Relaxed point defects in Te2Bi2Sr5 (R3)

Each is one defect in a periodic cell, named by the atoms that it adds and removes. Nearby atoms may have rearranged, and its site needn't be the most stable one. Unless it was free, the lattice is the bulk crystal's, which may come from another functional.

One Te vacancy (Bi12Sr30Te11), relaxed in r2SCAN+rVV10:
53
Lattice="-7.0376 12.1894 0 7.0376 12.1894 0 -7.0376 4.0631 -11.6126" pbc="T T T"
Bi -7.894 22.921 -10.857
Bi -8.875 18.267 -10.836
Bi -4.348 19.751 -10.842
Sr -3.476 12.995 -10.56
Sr -8.112 8.679 -10.541
Sr -9.541 14.886 -10.515
Bi -5.334 10.057 -9.428
Bi -9.766 11.789 -9.43
Bi -6.049 14.749 -9.433
Sr -3.236 17 -9.265
Sr -6.091 25.264 -9.271
Sr -4.749 6.315 -9.198
Sr -7.04 20.325 -8.936
Te -1.787 14.183 -7.874
Te -0.874 18.796 -7.869
Sr -2.555 10.671 -7.671
Sr -7.938 16.875 -7.668
Sr -3.586 21.256 -7.677
Sr -7.062 12.2 -7.467
Te -2.675 7.494 -6.64
Te 0.781 10.764 -6.638
Te -5.157 18.34 -6.625
Sr -3.554 25.304 -6.257
Sr -6.001 8.73 -6.201
Sr -4.567 14.809 -6.198
Sr 0.044 16.237 -5.935
Bi -7.907 14.81 -5.066
Bi -1.841 22.354 -5.079
Bi -4.346 11.628 -5.035
Sr -3.464 4.887 -4.74
Sr -1.083 12.763 -4.746
Sr -2.481 18.941 -4.743
Bi 1.728 14.148 -3.636
Bi -2.703 15.822 -3.637
Bi 0.982 18.822 -3.622
Sr -3.247 8.885 -3.454
Sr 2.282 10.557 -3.484
Sr -6.064 17.128 -3.451
Sr -7.043 12.191 -3.142
Te -1.777 6.051 -2.052
Te 2.692 7.622 -2.054
Te -0.897 10.695 -2.063
Sr -3.576 13.116 -1.869
Sr 4.493 14.734 -1.865
Sr -0.939 20.924 -1.868
Sr -0.017 16.26 -1.664
Te 0.787 2.608 -0.814
Te -5.179 10.212 -0.817
Te 4.359 11.568 -0.841
Sr 1.031 12.8 -0.391
Sr -3.531 17.061 -0.357
Sr 2.47 18.874 -0.389
Sr 0 8.12 -0.112

One Te vacancy (Bi12Sr30Te11, charge +1, atomic moments summing to 0.2 μB), relaxed in r2SCAN+rVV10:
53
Lattice="-7.0376 12.1894 0 7.0376 12.1894 0 -7.0376 4.0631 -11.6126" pbc="T T T"
Bi -8.889 18.25 -10.891
Bi -4.345 19.729 -10.866
Bi -7.853 22.928 -10.761
Sr -8.126 8.676 -10.573
Sr -9.502 14.879 -10.575
Sr -3.476 12.996 -10.537
Bi -5.349 10.065 -9.444
Bi -9.792 11.779 -9.401
Bi -6.052 14.748 -9.428
Sr -6.072 25.451 -9.395
Sr -4.771 6.5 -9.278
Sr -3.241 16.994 -9.255
Sr -7.064 20.22 -9.008
Te -4.334 3.592 -7.862
Te -0.913 18.823 -7.867
Te -1.758 14.115 -7.81
Sr -2.61 10.653 -7.695
Sr -7.978 16.835 -7.664
Sr -3.561 21.204 -7.712
Sr -7.045 12.194 -7.473
Te -2.644 7.521 -6.649
Te -5.195 18.382 -6.627
Sr -6.024 8.727 -6.183
Sr -4.584 14.809 -6.187
Sr -3.453 25.257 -6.195
Sr 0.008 16.244 -5.919
Bi -1.878 22.336 -5.073
Bi -4.363 11.612 -5.046
Bi -7.874 14.807 -5.034
Sr -3.461 4.895 -4.749
Sr -1.14 12.781 -4.699
Sr -2.498 18.94 -4.743
Bi 1.713 14.08 -3.661
Bi -2.702 15.823 -3.637
Bi 0.984 18.805 -3.621
Sr -3.225 8.872 -3.467
Sr -6.07 17.148 -3.442
Sr 2.369 10.596 -3.328
Sr -7.05 12.169 -3.132
Te -1.788 6.051 -2.051
Te -0.869 10.684 -2.076
Te 2.721 7.622 -2.023
Sr -3.621 13.128 -1.874
Sr 4.503 14.728 -1.884
Sr -0.93 20.875 -1.846
Sr 0.001 16.243 -1.683
Te -5.155 10.203 -0.867
Te 0.785 2.631 -0.827
Te 4.421 11.561 -0.787
Sr 1.025 12.798 -0.372
Sr -3.495 17.08 -0.371
Sr 2.466 18.86 -0.365
Sr -0.004 8.111 -0.114

One Te vacancy (Bi24Sr60Te23, charge +2), relaxed in r2SCAN+rVV10:
107
Lattice="14.0751 -8.1263 5.8063 -14.0751 -8.1263 5.8063 0 -16.2525 -5.8063" pbc="T T T"
Sr 0.959 -19.427 -3.441
Sr -3.243 -15.493 -3.427
Sr 2.442 -13.744 -3.181
Te -0.85 -13.685 -2.095
Te -1.787 -18.317 -2.047
Te 2.699 -16.759 -2.027
Sr -7.013 -20.315 -1.668
Sr 7.015 -20.313 -1.654
Sr 0.002 -8.137 -1.654
Te 0.784 -21.759 -0.824
Te -5.145 -14.179 -0.803
Te 4.464 -12.802 -0.737
Sr -6.009 -23.761 -0.376
Sr 8.058 -23.766 -0.378
Sr 3.538 -19.487 -0.379
Sr -10.4 -19.372 -0.38
Sr -4.556 -17.693 -0.364
Sr 9.488 -17.684 -0.372
Sr -3.504 -7.289 -0.367
Sr 2.465 -5.511 -0.383
Sr 0.998 -11.561 -0.32
Sr 0.002 -16.267 -0.106
Bi -8.952 -22.338 0.733
Bi 2.676 -8.704 0.731
Bi 5.208 -22.347 0.755
Bi -4.368 -20.897 0.765
Bi 9.709 -20.891 0.777
Bi -7.843 -17.672 0.79
Bi 6.193 -17.706 0.785
Bi -1.842 -10.168 0.782
Bi -0.847 -5.514 0.771
Sr -9.539 -25.747 1.09
Sr 4.596 -25.73 1.052
Sr -1.081 -19.755 1.075
Sr 3.568 -15.453 1.103
Sr -10.478 -15.405 1.066
Sr -2.467 -13.58 1.081
Sr 5.933 -7.566 1.051
Sr -3.456 -3.237 1.073
Sr 12.83 -19.622 1.202
Sr 0.965 -27.226 2.127
Bi -12.366 -18.468 2.115
Bi -6.065 -25.88 2.184
Bi 8.009 -25.892 2.171
Bi 1.729 -18.381 2.174
Bi -2.688 -16.691 2.187
Bi 11.366 -16.687 2.202
Bi 0.972 -13.702 2.204
Bi -5.323 -6.183 2.182
Bi 4.332 -4.482 2.156
Sr 2.282 -21.928 2.337
Sr -10.262 -11.447 2.343
Sr 9.295 -9.772 2.339
Sr -3.241 -23.628 2.366
Sr -6.047 -15.348 2.377
Sr 7.99 -15.349 2.363
Sr 3.818 -11.432 2.359
Sr -4.755 -9.767 2.371
Sr -7.039 -20.326 2.689
Sr 7.028 -20.317 2.691
Sr 0 -8.12 2.679
Te 2.714 -24.838 3.749
Te -0.892 -21.834 3.747
Te -7.931 -9.613 3.748
Te 6.142 -9.609 3.75
Te -1.734 -26.556 3.831
Te -8.814 -14.246 3.752
Te 5.249 -14.24 3.78
Te -4.312 -12.7 3.79
Te 9.729 -12.686 3.763
Sr 6.136 -23.766 3.944
Sr -3.596 -19.403 3.919
Sr -9.568 -17.779 3.924
Sr 4.508 -17.796 3.929
Sr 3.47 -7.166 3.928
Sr -2.537 -5.593 3.942
Sr -7.952 -23.8 3.977
Sr 10.449 -19.383 4.009
Sr -0.931 -11.605 3.966
Sr 0.019 -16.282 4.128
Te 1.906 -10.084 4.912
Te -5.154 -22.318 4.992
Te 4.392 -20.939 4.985
Te -6.254 -17.694 4.983
Te 7.818 -17.695 4.993
Te -12.243 -10.012 4.986
Te -2.631 -8.761 5.019
Te 11.496 -8.709 4.992
Sr 1.043 -19.731 5.407
Sr -3.479 -15.436 5.439
Sr 2.464 -13.64 5.466
Sr 0.026 -24.381 5.698
Sr -7.045 -12.19 5.7
Sr 7.047 -12.183 5.699
Bi -1.86 -18.344 6.528
Bi 2.704 -16.839 6.553
Bi -0.792 -13.607 6.743
Sr 5.986 -15.694 6.828
Sr -2.486 -21.71 6.87
Sr -3.489 -11.365 6.887
Bi 0.981 -21.837 7.989
Bi -5.36 -14.317 7.957
Bi 4.231 -12.591 8.071
Sr -0.037 -16.414 8.363
Sr 3.591 -15.455 9.662
Sr -2.699 -13.734 9.702
Sr -0.936 -19.752 9.759

One Te vacancy (Bi12Sr30Te11, charge +2), relaxed in HSE06:
53
Lattice="-7.0376 12.1894 0 7.0376 12.1894 0 -7.0376 4.0631 -11.6126" pbc="T T T"
Bi -8.912 18.228 -10.911
Bi -4.34 19.706 -10.895
Bi -7.83 22.948 -10.67
Sr -8.122 8.654 -10.628
Sr -9.485 14.871 -10.581
Sr -3.483 12.996 -10.52
Bi -5.398 10.054 -9.472
Sr -6.076 25.603 -9.496
Bi -9.862 11.793 -9.352
Bi -6.047 14.747 -9.426
Sr -4.772 6.512 -9.281
Sr -3.239 16.986 -9.251
Sr -7.071 20.147 -9.083
Te -4.315 3.621 -7.854
Te -0.895 18.798 -7.879
Te -1.724 14.042 -7.76
Sr -3.423 21.102 -7.783
Sr -2.736 10.642 -7.726
Sr -7.967 16.831 -7.668
Sr -7.037 12.188 -7.495
Te -2.599 7.551 -6.654
Te -5.199 18.432 -6.643
Sr -6.052 8.723 -6.175
Sr -4.584 14.81 -6.182
Sr -3.382 25.321 -6.188
Sr 0.015 16.238 -5.917
Bi -1.934 22.336 -5.09
Bi -4.384 11.606 -5.041
Bi -7.851 14.833 -5.022
Sr -3.447 4.929 -4.754
Sr -2.499 18.937 -4.733
Sr -1.258 12.879 -4.594
Bi 1.697 14.011 -3.707
Bi -2.722 15.844 -3.618
Bi 0.983 18.792 -3.617
Sr -3.234 8.87 -3.463
Sr -6.064 17.169 -3.425
Sr 2.45 10.616 -3.196
Sr -7.07 12.155 -3.149
Te -0.846 10.663 -2.108
Te -1.796 6.056 -2.046
Te 2.749 7.622 -1.99
Sr -3.675 13.142 -1.855
Sr 4.494 14.714 -1.911
Sr -0.915 20.845 -1.827
Sr 0.017 16.213 -1.707
Te -5.137 10.203 -0.917
Te 0.772 2.635 -0.837
Te 4.471 11.555 -0.744
Sr 1.003 12.79 -0.36
Sr -3.485 17.082 -0.354
Sr 2.462 18.85 -0.341
Sr -0.006 8.107 -0.123

One Te vacancy (Bi12Sr30Te11, charge +1, atomic moments summing to 0.2 μB), relaxed in HSE06:
53
Lattice="-7.0376 12.1894 0 7.0376 12.1894 0 -7.0376 4.0631 -11.6126" pbc="T T T"
Bi -8.898 18.241 -10.894
Bi -4.343 19.729 -10.864
Bi -7.855 22.93 -10.755
Sr -8.127 8.672 -10.567
Sr -9.507 14.874 -10.575
Sr -3.474 13.002 -10.537
Bi -5.358 10.065 -9.453
Bi -9.795 11.783 -9.394
Bi -6.048 14.749 -9.427
Sr -6.069 25.449 -9.4
Sr -4.772 6.498 -9.276
Sr -3.242 16.998 -9.252
Sr -7.072 20.203 -9.029
Te -4.332 3.594 -7.856
Te -0.913 18.82 -7.863
Te -1.75 14.106 -7.807
Sr -2.637 10.647 -7.701
Sr -7.971 16.83 -7.66
Sr -3.551 21.21 -7.718
Sr -7.046 12.193 -7.481
Te -2.652 7.518 -6.655
Te -5.193 18.391 -6.635
Sr -6.027 8.724 -6.184
Sr -4.573 14.801 -6.184
Sr -3.438 25.275 -6.187
Sr 0.006 16.246 -5.919
Bi -1.883 22.337 -5.077
Bi -4.359 11.609 -5.039
Bi -7.868 14.809 -5.028
Sr -3.46 4.898 -4.748
Sr -1.144 12.788 -4.686
Sr -2.501 18.941 -4.747
Bi 1.71 14.075 -3.662
Bi -2.703 15.831 -3.637
Bi 0.99 18.808 -3.619
Sr -3.228 8.872 -3.461
Sr -6.069 17.147 -3.44
Sr 2.374 10.588 -3.315
Sr -7.051 12.167 -3.137
Te -0.867 10.684 -2.077
Te -1.787 6.047 -2.045
Te 2.726 7.621 -2.015
Sr -3.619 13.136 -1.88
Sr 4.499 14.724 -1.88
Sr -0.925 20.876 -1.844
Sr 0.005 16.243 -1.691
Te -5.151 10.202 -0.873
Te 0.788 2.64 -0.829
Te 4.408 11.559 -0.793
Sr 1.022 12.794 -0.372
Sr -3.498 17.082 -0.369
Sr 2.471 18.858 -0.363
Sr -0.005 8.113 -0.119

One Te vacancy (Bi12Sr30Te11), relaxed in HSE06:
53
Lattice="-7.0376 12.1894 0 7.0376 12.1894 0 -7.0376 4.0631 -11.6126" pbc="T T T"
Bi -8.898 18.243 -10.885
Bi -4.35 19.75 -10.835
Bi -7.884 22.916 -10.811
Sr -9.518 14.871 -10.56
Sr -8.143 8.685 -10.499
Sr -3.482 12.998 -10.54
Bi -5.335 10.065 -9.446
Bi -9.75 11.78 -9.417
Bi -6.05 14.747 -9.429
Sr -4.775 6.488 -9.273
Sr -3.251 17.013 -9.252
Sr -6.064 25.292 -9.277
Sr -7.084 20.229 -9.003
Te -4.341 3.575 -7.852
Te -1.77 14.143 -7.839
Te -0.909 18.809 -7.849
Sr -2.59 10.646 -7.689
Sr -7.973 16.823 -7.678
Sr -3.677 21.323 -7.669
Sr -7.034 12.188 -7.475
Te -2.68 7.483 -6.657
Te -5.192 18.366 -6.631
Sr -6.008 8.718 -6.193
Sr -4.566 14.785 -6.183
Sr -3.486 25.247 -6.177
Sr 0.001 16.239 -5.911
Bi -1.851 22.333 -5.071
Bi -4.342 11.606 -5.037
Bi -7.882 14.8 -5.028
Sr -1.053 12.71 -4.756
Sr -2.492 18.942 -4.76
Sr -3.481 4.871 -4.735
Bi 1.716 14.113 -3.627
Bi -2.693 15.832 -3.644
Bi 0.997 18.814 -3.62
Sr -3.221 8.869 -3.469
Sr 2.313 10.557 -3.403
Sr -6.068 17.136 -3.448
Sr -7.038 12.167 -3.132
Te -0.882 10.69 -2.051
Te -1.781 6.043 -2.042
Te 2.71 7.617 -2.034
Sr -3.567 13.129 -1.912
Sr 4.495 14.735 -1.854
Sr -0.927 20.887 -1.866
Sr 0.005 16.258 -1.679
Te 0.793 2.64 -0.823
Te -5.155 10.194 -0.841
Te 4.377 11.557 -0.823
Sr 1.028 12.798 -0.379
Sr -3.517 17.076 -0.377
Sr 2.472 18.866 -0.373
Sr 0.004 8.115 -0.108
